Relaxed surfaces of SrK2Al4Si4 (I4/mmm)

Miller indices refer to the conventional cell with roughly a = 4.2 Å, c = 28.2 Å. A slab's termination, or an adsorbate's site, needn't be the most stable one. Unless it was free, the lattice is the bulk crystal's, which may come from another functional.

A (001) slab (4 Al, 2 K, 4 Si and 1 Sr atoms), relaxed in r2SCAN:
11
Lattice="4.3464 0 0 0 4.3464 0 0 0 26.4584" pbc="T T F"
K 0 0 7.703
Si 2.173 2.173 9.229
Al 2.173 0 10.567
Al 0 2.173 10.567
Si 0 0 11.966
Sr 2.173 2.173 13.229
Si 0 0 14.492
Al 2.173 0 15.892
Al 0 2.173 15.892
Si 2.173 2.173 17.23
K 0 0 18.755
